Relaxed surfaces of Mo4Ti12N15 (I4/mmm)

Miller indices refer to the conventional cell with roughly a = 8.5 Å, c = 8.5 Å. A slab's termination, or an adsorbate's site, needn't be the most stable one. Unless it was free, the lattice is the bulk crystal's, which may come from another functional.

A (001) slab (8 Mo, 30 N and 24 Ti atoms), relaxed in RPBE with the first 31 atoms held:
62
Lattice="8.5421 0 0 0 8.5421 0 0 0 21.1653" pbc="T T F"
N 4.271 0 6.024
N 2.154 2.154 6.006
N 6.388 2.154 6.006
N 0 4.271 6.024
N 2.154 6.388 6.006
N 6.388 6.388 6.006
N 4.271 4.271 6.087
Ti 4.271 2.11 6.196
Ti 2.11 4.271 6.196
Ti 6.432 4.271 6.196
Ti 4.271 6.432 6.196
Mo 2.082 0 6.262
Mo 6.461 0 6.262
Mo 0 2.082 6.262
Mo 0 6.461 6.262
Ti 0 0 8.188
Ti 4.271 0 8.238
Ti 2.136 2.136 8.238
N 4.271 2.14 8.206
Ti 6.407 2.136 8.238
Ti 0 4.271 8.238
N 2.14 4.271 8.206
N 6.403 4.271 8.206
Ti 2.136 6.407 8.238
N 4.271 6.403 8.206
Ti 6.407 6.407 8.238
N 2.131 0 8.27
N 6.411 0 8.27
N 0 2.131 8.27
Ti 4.271 4.271 8.289
N 0 6.411 8.27
N 0 0 10.338
Ti 2.087 0 10.381
N 4.271 0 10.408
Ti 6.455 0 10.381
Ti 0 2.087 10.381
N 2.123 2.123 10.38
N 6.419 2.123 10.38
Mo 4.271 2.254 10.442
N 0 4.271 10.408
Mo 2.254 4.271 10.442
Mo 6.288 4.271 10.442
Mo 4.271 6.288 10.442
N 2.123 6.419 10.38
N 6.419 6.419 10.38
Ti 0 6.455 10.381
Ti 0 0 12.395
Ti 4.271 0 12.388
Ti 2.188 2.188 12.396
Ti 6.354 2.188 12.396
Ti 0 4.271 12.388
Ti 4.271 4.271 12.447
Ti 2.188 6.354 12.396
Ti 6.354 6.354 12.396
N 2.143 0 12.534
N 6.399 0 12.534
N 0 2.143 12.534
N 0 6.399 12.534
N 4.271 2.134 12.674
N 2.134 4.271 12.674
N 6.408 4.271 12.674
N 4.271 6.408 12.674

A (001) slab (8 Mo, 30 N and 24 Ti atoms), relaxed in RPBE with the first 31 atoms held:
62
Lattice="8.5421 0 0 0 8.5421 0 0 0 21.1653" pbc="T T F"
N 4.271 2.138 6.027
N 2.138 4.271 6.027
N 6.404 4.271 6.027
N 4.271 6.404 6.027
N 2.143 0 6.134
N 6.399 0 6.134
N 0 2.143 6.134
N 0 6.399 6.134
Ti 0 0 6.268
Ti 4.271 0 6.291
Ti 2.19 2.19 6.283
Ti 6.352 2.19 6.283
Ti 0 4.271 6.291
Ti 4.271 4.271 6.257
Ti 2.19 6.352 6.283
Ti 6.352 6.352 6.283
N 0 0 8.289
Ti 2.131 0 8.289
N 4.271 0 8.289
Ti 6.411 0 8.289
Ti 0 2.131 8.289
N 2.115 2.115 8.289
N 6.427 2.115 8.289
Mo 4.271 2.255 8.289
N 0 4.271 8.289
Mo 2.255 4.271 8.289
Mo 6.287 4.271 8.289
Mo 4.271 6.287 8.289
Ti 0 6.411 8.289
N 2.115 6.427 8.289
N 6.427 6.427 8.289
Ti 0 0 10.368
N 2.142 0 10.383
N 6.4 0 10.383
N 0 2.142 10.383
Ti 4.271 4.271 10.421
N 0 6.4 10.383
Ti 4.271 0 10.461
Ti 2.099 2.099 10.512
N 4.271 2.143 10.502
Ti 6.443 2.099 10.512
Ti 0 4.271 10.461
N 2.143 4.271 10.502
N 6.399 4.271 10.502
Ti 2.099 6.443 10.512
N 4.271 6.399 10.502
Ti 6.443 6.443 10.512
Mo 2.108 0 12.414
Mo 6.434 0 12.414
Mo 0 2.108 12.414
Mo 0 6.434 12.414
Ti 4.271 2.11 12.503
Ti 2.11 4.271 12.503
Ti 6.432 4.271 12.503
Ti 4.271 6.432 12.503
N 4.271 4.271 12.619
N 4.271 0 12.698
N 2.156 2.156 12.685
N 6.386 2.156 12.685
N 0 4.271 12.698
N 2.156 6.386 12.685
N 6.386 6.386 12.685

A (001) slab with H added as an adsorbate (1 H, 8 Mo, 30 N and 24 Ti atoms), relaxed in RPBE with the first 31 atoms held:
63
Lattice="8.5421 0 0 0 8.5421 0 0 0 21.1653" pbc="T T F"
N 4.271 2.138 6.027
N 2.138 4.271 6.027
N 6.404 4.271 6.027
N 4.271 6.404 6.027
N 2.143 0 6.134
N 6.399 0 6.134
N 0 2.143 6.134
N 0 6.399 6.134
Ti 0 0 6.268
Ti 4.271 0 6.291
Ti 2.19 2.19 6.283
Ti 6.352 2.19 6.283
Ti 0 4.271 6.291
Ti 4.271 4.271 6.257
Ti 2.19 6.352 6.283
Ti 6.352 6.352 6.283
N 0 0 8.289
Ti 2.131 0 8.289
N 4.271 0 8.289
Ti 6.411 0 8.289
Ti 0 2.131 8.289
N 2.115 2.115 8.289
N 6.427 2.115 8.289
Mo 4.271 2.255 8.289
N 0 4.271 8.289
Mo 2.255 4.271 8.289
Mo 6.287 4.271 8.289
Mo 4.271 6.287 8.289
Ti 0 6.411 8.289
N 2.115 6.427 8.289
N 6.427 6.427 8.289
Ti 0 0 10.375
N 2.142 0.001 10.39
N 6.401 0 10.39
N 0.001 2.142 10.39
Ti 4.271 4.271 10.428
N 0 6.401 10.39
Ti 4.271 0.001 10.463
Ti 2.108 2.108 10.504
N 4.273 2.142 10.5
Ti 6.438 2.107 10.509
Ti 0.001 4.271 10.463
N 2.142 4.273 10.5
N 6.402 4.271 10.5
Ti 2.107 6.438 10.509
N 4.271 6.402 10.5
Ti 6.436 6.436 10.51
Mo 8.539 2.099 12.43
Mo 8.539 6.437 12.43
Mo 2.099 8.539 12.43
Mo 6.437 8.539 12.43
Ti 4.273 2.111 12.504
Ti 2.111 4.273 12.504
Ti 6.43 4.273 12.505
Ti 4.273 6.43 12.505
N 4.272 4.272 12.621
N 4.269 0.002 12.71
N 2.163 2.163 12.68
N 6.379 2.162 12.688
N 0.002 4.269 12.71
N 2.162 6.379 12.688
N 6.378 6.378 12.691
H 8.536 8.536 12.711

A (001) slab with H added as an adsorbate (1 H, 8 Mo, 30 N and 24 Ti atoms), relaxed in RPBE with the first 31 atoms held:
63
Lattice="8.5421 0 0 0 8.5421 0 0 0 21.1653" pbc="T T F"
N 4.271 2.138 6.027
N 2.138 4.271 6.027
N 6.404 4.271 6.027
N 4.271 6.404 6.027
N 2.143 0 6.134
N 6.399 0 6.134
N 0 2.143 6.134
N 0 6.399 6.134
Ti 0 0 6.268
Ti 4.271 0 6.291
Ti 2.19 2.19 6.283
Ti 6.352 2.19 6.283
Ti 0 4.271 6.291
Ti 4.271 4.271 6.257
Ti 2.19 6.352 6.283
Ti 6.352 6.352 6.283
N 0 0 8.289
Ti 2.131 0 8.289
N 4.271 0 8.289
Ti 6.411 0 8.289
Ti 0 2.131 8.289
N 2.115 2.115 8.289
N 6.427 2.115 8.289
Mo 4.271 2.255 8.289
N 0 4.271 8.289
Mo 2.255 4.271 8.289
Mo 6.287 4.271 8.289
Mo 4.271 6.287 8.289
Ti 0 6.411 8.289
N 2.115 6.427 8.289
N 6.427 6.427 8.289
N 2.145 -0.001 10.343
Ti 0.034 0 10.386
N 6.394 0 10.391
N 0.001 2.144 10.389
Ti 4.264 4.271 10.423
N 0 6.397 10.389
Ti 4.224 -0.001 10.462
Ti 2.104 2.061 10.529
N 4.268 2.14 10.506
Ti 6.44 2.091 10.519
Ti 0.005 4.271 10.47
N 2.142 4.27 10.503
N 6.396 4.271 10.504
N 4.267 6.401 10.506
Ti 2.104 6.48 10.529
Ti 6.44 6.451 10.519
Mo 8.535 2.117 12.416
Mo 8.537 6.422 12.416
Mo 6.461 8.54 12.416
Ti 4.256 2.111 12.511
Ti 2.106 4.269 12.504
Ti 6.42 4.272 12.504
Ti 4.254 6.431 12.512
Mo 2.097 0 12.564
N 4.278 -0.001 12.635
N 4.274 4.27 12.617
N 2.154 2.175 12.677
N 6.384 2.151 12.689
N 8.539 4.27 12.7
N 2.153 6.366 12.676
N 6.384 6.39 12.69
H 1.953 0 14.313

A (001) slab with N added as an adsorbate (8 Mo, 31 N and 24 Ti atoms), relaxed in RPBE with the first 31 atoms held:
63
Lattice="8.5421 0 0 0 8.5421 0 0 0 21.1653" pbc="T T F"
N 4.271 2.138 6.027
N 2.138 4.271 6.027
N 6.404 4.271 6.027
N 4.271 6.404 6.027
N 2.143 0 6.134
N 6.399 0 6.134
N 0 2.143 6.134
N 0 6.399 6.134
Ti 0 0 6.268
Ti 4.271 0 6.291
Ti 2.19 2.19 6.283
Ti 6.352 2.19 6.283
Ti 0 4.271 6.291
Ti 4.271 4.271 6.257
Ti 2.19 6.352 6.283
Ti 6.352 6.352 6.283
N 0 0 8.289
Ti 2.131 0 8.289
N 4.271 0 8.289
Ti 6.411 0 8.289
Ti 0 2.131 8.289
N 2.115 2.115 8.289
N 6.427 2.115 8.289
Mo 4.271 2.255 8.289
N 0 4.271 8.289
Mo 2.255 4.271 8.289
Mo 6.287 4.271 8.289
Mo 4.271 6.287 8.289
Ti 0 6.411 8.289
N 2.115 6.427 8.289
N 6.427 6.427 8.289
Ti 0 0 10.367
N 2.146 0 10.39
Ti 4.271 0 10.443
N 6.396 0 10.39
N 0 2.146 10.39
Ti 0 4.271 10.443
Ti 4.271 4.271 10.43
N 0 6.396 10.39
Ti 2.104 2.104 10.515
N 4.271 2.142 10.496
Ti 6.439 2.103 10.516
N 2.142 4.271 10.496
N 6.4 4.271 10.496
Ti 2.103 6.439 10.516
N 4.271 6.4 10.496
Ti 6.439 6.439 10.515
Mo 1.993 0 12.453
Mo 6.55 0 12.453
Mo 0 1.993 12.453
Ti 4.271 2.12 12.493
Ti 2.12 4.271 12.493
Ti 6.423 4.271 12.493
Ti 4.271 6.423 12.493
Mo 0 6.55 12.453
N 4.271 0 12.612
N 0 4.271 12.612
N 4.271 4.271 12.629
N 2.155 2.155 12.702
N 6.387 2.155 12.703
N 2.155 6.387 12.703
N 6.387 6.387 12.702
N 0 0 13.328
